Relaxed surfaces of NaYTiNbO6F (P4122)

Miller indices refer to the conventional cell with roughly a = 7.3 Å, c = 10.4 Å. A slab's termination, or an adsorbate's site, needn't be the most stable one. Unless it was free, the lattice is the bulk crystal's, which may come from another functional.

A (110) slab (12 F, 12 Na, 12 Nb, 72 O, 12 Ti and 12 Y atoms), relaxed in r2SCAN with the first 58 atoms held:
132
Lattice="10.2078 0 0 0 10.2162 0 0 0 30.6643" pbc="T T F"
O 1.198 2.572 12.272
O 6.458 7.644 12.272
O 6.892 4.971 12.642
O 0.764 5.245 12.642
F 8.932 0 12.798
O 3.906 2.048 12.796
O 9.01 3.06 12.76
F 3.828 5.108 12.758
O 8.853 7.156 12.76
O 3.749 8.168 12.796
O 1.788 0.137 12.914
O 5.868 10.079 12.914
O 6.301 2.536 13.284
O 1.354 7.68 13.284
Y 0 1.427 13.905
Y 7.656 8.789 13.905
Nb 7.656 3.777 14.001
Nb 0 6.439 14.001
Ti 5.104 1.197 14.135
Ti 2.552 9.02 14.135
Na 2.552 3.934 14.158
Na 5.104 6.282 14.158
O 8.932 5.108 14.666
O 3.828 0 14.885
O 8.42 2.418 15.195
O 9.444 7.798 15.195
O 6.38 0.447 15.332
F 1.276 2.534 15.332
O 6.38 4.442 15.332
O 1.276 5.775 15.332
F 6.38 7.682 15.332
O 1.276 9.769 15.332
O 4.34 2.418 15.469
O 3.316 7.798 15.469
O 8.932 0 15.779
O 3.828 5.108 15.999
Ti 7.656 1.197 16.529
Na 0 3.934 16.506
Na 7.656 6.282 16.506
Ti 0 9.02 16.529
Nb 5.104 3.777 16.663
Nb 2.552 6.439 16.663
Y 2.552 1.427 16.759
Y 5.104 8.789 16.759
O 6.458 2.536 17.38
O 1.198 7.68 17.38
O 0.764 0.137 17.75
O 6.892 10.079 17.75
F 3.828 0 17.866
O 8.853 2.048 17.868
O 3.749 3.06 17.904
F 8.932 5.108 17.906
O 3.906 7.156 17.904
O 9.01 8.168 17.868
O 5.868 4.971 18.022
O 1.788 5.245 18.022
O 1.354 2.572 18.392
O 6.301 7.644 18.392
F 3.828 0 7.589
O 8.871 2.623 7.762
O 6.483 4.952 7.787
O 1.173 5.264 7.787
O 8.992 7.593 7.762
O 1.436 2.517 8.227
O 6.219 7.699 8.227
O 8.932 0 8.709
Ti 2.202 4.197 8.716
O 3.828 5.108 8.67
Ti 5.454 6.02 8.716
Nb 10.056 1.636 8.76
Nb 7.808 8.58 8.76
Na 4.684 1.323 8.868
Na 2.972 8.893 8.868
Y 7.703 3.833 9.118
Y 10.161 6.383 9.118
O 1.184 0.681 10.192
F 6.303 2.484 10.158
F 1.352 7.733 10.158
O 6.472 9.535 10.192
O 9.414 2.555 10.27
O 1.397 4.796 10.303
O 6.259 5.421 10.303
O 8.45 7.661 10.27
O 3.358 2.748 10.358
O 4.297 7.468 10.358
O 8.932 5.108 10.531
O 3.828 0 10.815
Nb 2.527 1.32 11.365
Nb 5.129 8.896 11.365
Na 7.465 1.08 11.465
Ti 0.099 3.872 11.53
Ti 7.557 6.344 11.53
Na 0.191 9.137 11.465
Y 5.046 3.547 11.701
Y 2.61 6.67 11.701
Y 7.714 3.547 18.963
Y 10.15 6.67 18.963
Ti 2.453 3.872 19.134
Ti 5.203 6.344 19.134
Na 5.295 1.08 19.199
Na 2.361 9.137 19.199
Nb 0.025 1.32 19.299
Nb 7.631 8.896 19.299
O 8.932 0 19.849
O 3.828 5.108 20.133
O 9.401 2.748 20.306
O 8.462 7.468 20.306
O 3.346 2.555 20.394
O 1.155 4.796 20.361
O 6.501 5.421 20.361
O 4.31 7.661 20.394
O 1.368 0.681 20.472
F 6.456 2.484 20.506
F 1.199 7.733 20.506
O 6.288 9.535 20.472
Y 5.057 3.833 21.546
Y 2.599 6.383 21.546
Na 8.076 1.323 21.796
Na 9.787 8.893 21.796
Nb 2.704 1.636 21.904
Ti 0.35 4.197 21.948
Ti 7.306 6.02 21.948
Nb 4.952 8.58 21.904
O 3.828 0 21.955
O 8.932 5.108 21.994
O 1.115 2.517 22.438
O 6.54 7.699 22.438
O 3.888 2.623 22.902
O 6.277 4.952 22.877
O 1.379 5.264 22.877
O 3.768 7.593 22.902
F 8.932 0 23.076

A (210) slab (24 F, 24 Na, 24 Nb, 144 O, 24 Ti and 24 Y atoms), relaxed in r2SCAN with the first 88 atoms held:
264
Lattice="10.2078 0 0 0 16.1533 0 0 0 34.4806" pbc="T T F"
Ti 2.552 0.859 14.111
O 9.01 5.332 14.152
Y 2.552 8.979 14.199
O 1.276 13.555 14.22
O 6.301 4.669 14.484
O 6.892 7.182 14.645
O 3.828 12.712 14.642
Y 0 3.42 14.723
O 0.764 7.442 14.732
O 9.444 15.518 14.73
F 3.828 7.275 14.798
Na 0 11.438 14.752
F 6.38 15.365 14.824
Ti 5.104 3.129 14.868
Nb 5.104 11.239 14.851
O 3.316 15.431 14.991
O 6.458 9.835 15.139
O 3.828 1.757 15.201
O 8.853 9.218 15.448
O 1.276 1.191 15.484
Na 7.656 13.665 15.494
Nb 7.656 5.62 15.557
Nb 2.552 13.764 15.693
O 6.38 2.039 15.766
Na 2.552 5.719 15.756
O 3.749 10.166 15.802
O 8.932 1.474 16.049
O 1.354 9.549 16.111
O 8.42 3.953 16.259
Ti 0 0.102 16.382
F 1.276 4.019 16.426
Nb 0 8.145 16.399
O 4.34 3.866 16.52
Na 5.104 7.946 16.498
O 5.868 11.942 16.518
F 8.932 12.109 16.452
Y 5.104 15.964 16.527
O 8.932 6.672 16.608
O 1.788 12.202 16.605
O 1.198 14.715 16.766
O 6.38 5.829 17.03
Ti 7.656 2.372 17.139
Y 7.656 10.405 17.051
O 3.906 14.052 17.098
Ti 2.552 10.55 17.342
Y 2.552 2.518 17.43
O 9.01 15.024 17.383
O 1.276 7.094 17.451
O 6.301 14.361 17.715
O 6.892 0.721 17.875
O 3.828 6.251 17.873
F 3.828 0.814 18.029
O 0.764 0.981 17.962
Na 0 4.977 17.983
O 9.444 9.057 17.961
Y 0 13.112 17.953
Nb 5.104 4.778 18.082
F 6.38 8.903 18.054
Ti 5.104 12.821 18.099
O 3.316 8.97 18.221
O 6.458 3.373 18.37
O 3.828 11.449 18.432
O 8.853 2.756 18.678
Na 7.656 7.204 18.725
O 1.276 10.883 18.714
Nb 7.656 15.312 18.788
Nb 2.552 7.303 18.924
O 3.749 3.705 19.033
O 6.38 11.731 18.997
Na 2.552 15.411 18.986
O 1.354 3.088 19.341
O 8.932 11.166 19.28
O 8.42 13.645 19.49
Nb 0 1.683 19.629
Ti 0 9.794 19.612
Na 5.104 1.485 19.729
O 5.868 5.48 19.749
F 8.932 5.647 19.682
F 1.276 13.711 19.657
O 8.932 0.211 19.839
O 1.788 5.741 19.836
Y 5.104 9.502 19.758
O 4.34 13.558 19.75
O 1.198 8.254 19.997
Y 7.656 3.944 20.281
O 3.906 7.591 20.328
O 6.38 15.521 20.26
Ti 7.656 12.064 20.369
Na 5.198 2.698 6.651
O 5.94 7.208 7.204
O 3.772 15.219 7.241
Na 7.499 5.68 7.279
O 8.919 1.386 7.52
O 7.076 3.559 7.523
O 1.103 9.935 7.628
F 3.812 3.757 7.791
O 3.115 12.088 7.76
O 6.049 1.025 7.934
O 3.862 9.324 7.866
Ti 2.773 13.846 7.99
O 0.893 4.46 8.343
Na 0.382 7.885 8.435
O 0.979 14.055 8.417
Nb 4.969 7.94 8.485
F 6.344 11.941 8.505
Nb 7.639 2.229 8.586
Nb 2.448 10.452 8.629
Ti 4.96 15.897 8.558
Y 9.796 15.886 8.576
O 8.767 6.246 9.064
O 3.84 6.694 9.284
Na 7.579 10.424 9.304
Y 2.866 4.657 9.418
O 6.167 14.809 9.38
O 3.547 14.115 9.55
Nb 9.969 4.917 9.704
O 8.925 14.222 9.693
O 8.836 3.354 9.814
F 1.14 0.444 9.947
O 8.292 0.572 9.89
O 1.303 6.366 9.94
O 6.132 8.545 9.854
O 4.182 0.601 10.001
F 9.105 8.924 10.015
O 1.93 9.004 10.028
O 1.326 11.542 9.97
Y 5.309 12.707 10.131
Ti 0.125 13.051 10.051
O 6.349 2.429 10.292
O 4.058 10.709 10.381
Ti 7.5 15.278 10.742
O 9.15 11.779 10.837
Y 7.847 7.302 10.949
Ti 2.42 7.413 10.938
O 1.255 3.905 10.953
O 3.805 3.161 11.213
Y 2.696 15.483 11.18
Na 10.205 1.851 11.297
Y 0.309 9.971 11.321
O 6.421 11.01 11.321
O 0.897 13.903 11.432
Nb 5.1 1.752 11.459
F 6.413 5.719 11.544
O 6.951 13.555 11.496
O 9.458 5.715 11.562
Ti 4.994 9.671 11.563
O 3.207 5.726 11.711
O 6.338 0.094 11.913
Na 7.604 3.877 11.927
F 3.955 13.741 11.9
O 3.929 8.154 12.002
O 8.785 15.616 12.249
O 1.25 7.896 12.291
Nb 7.75 11.967 12.379
Nb 2.45 4.039 12.483
O 6.452 8.524 12.466
O 3.722 0.688 12.589
Na 2.638 12.264 12.633
O 8.885 7.813 12.876
O 1.344 15.983 12.946
O 8.573 10.349 13
F 8.928 2.432 13.147
O 5.916 2.337 13.153
Y 5.042 6.249 13.164
Ti 10.17 6.495 13.15
O 4.324 10.401 13.211
F 1.367 10.587 13.178
Nb 10.166 14.642 13.22
O 1.68 2.494 13.347
Na 5.355 14.308 13.287
O 9.032 13.063 13.387
O 1.234 5.038 13.621
Y 7.559 0.782 13.736
O 3.907 4.304 13.802
O 6.479 12.249 13.837
Ti 7.604 8.81 13.907
O 1.375 0.674 20.644
Ti 2.501 4.113 20.573
O 9.011 8.619 20.679
Y 2.456 12.14 20.745
O 6.337 7.885 20.859
O 6.784 10.428 21.134
O 3.928 16.013 21.093
Na 0.251 14.768 21.194
F 6.471 2.335 21.303
O 9.428 2.521 21.27
Ti 5.066 6.428 21.33
Y 10.146 6.674 21.316
F 3.824 10.491 21.333
O 0.812 10.585 21.328
Nb 5.062 14.434 21.261
O 3.469 2.573 21.48
O 6.448 13.093 21.534
O 3.781 5.11 21.604
Na 7.742 0.659 21.848
O 8.825 12.235 21.892
O 1.348 4.399 22.015
Nb 7.554 8.883 21.997
Nb 2.646 0.956 22.102
O 6.354 5.027 22.19
O 3.681 13.46 22.231
O 9.033 4.769 22.478
Na 2.5 9.046 22.554
O 1.234 12.828 22.567
F 9.059 15.335 22.581
O 8.311 7.196 22.769
Ti 10.098 3.252 22.917
F 1.309 7.204 22.937
O 4.354 7.207 22.919
Nb 10.204 11.171 23.022
O 6 15.173 23.049
O 1.847 15.521 22.985
O 1.317 1.913 23.159
Y 5.413 2.951 23.16
Na 5.101 11.071 23.184
O 8.909 9.762 23.268
Y 7.8 13.593 23.3
Ti 7.523 5.51 23.543
Y 2.743 5.621 23.531
O 6.359 9.017 23.528
O 4.046 1.143 23.644
Ti 2.397 13.798 23.739
O 9.162 2.214 24.1
O 1.245 10.493 24.189
Y 0.205 0.215 24.349
Ti 5.229 16.025 24.43
O 6.43 1.381 24.511
O 7.034 3.918 24.453
F 4.001 3.999 24.465
O 6.407 6.557 24.541
O 9.286 12.321 24.48
F 6.244 12.478 24.534
O 1.029 4.377 24.627
O 3.189 12.351 24.591
O 3.732 9.569 24.667
Nb 4.865 8.005 24.777
O 3.821 14.854 24.788
O 8.651 14.961 24.93
Y 7.97 8.266 25.063
O 1.063 14.267 25.101
Na 2.475 2.498 25.177
O 8.944 6.229 25.196
O 3.663 6.677 25.416
Nb 7.552 2.47 25.852
Nb 2.535 10.694 25.895
Y 4.692 13.19 25.904
Ti 10.064 13.179 25.923
F 1.24 0.981 25.975
Na 5.485 5.037 26.046
Nb 10.073 4.983 25.996
O 5.997 8.462 26.138
O 6.083 15.02 26.063
O 0.945 11.897 26.547
Ti 7.877 15.229 26.491
O 8.966 3.599 26.614
O 8.219 0.834 26.721
F 8.916 9.166 26.69
O 6.207 2.988 26.853
O 1.972 9.363 26.958
O 3.815 11.537 26.961
Na 2.395 7.243 27.201
O 8.876 13.857 27.239
O 0.836 5.715 27.277
Na 0.094 10.225 27.83
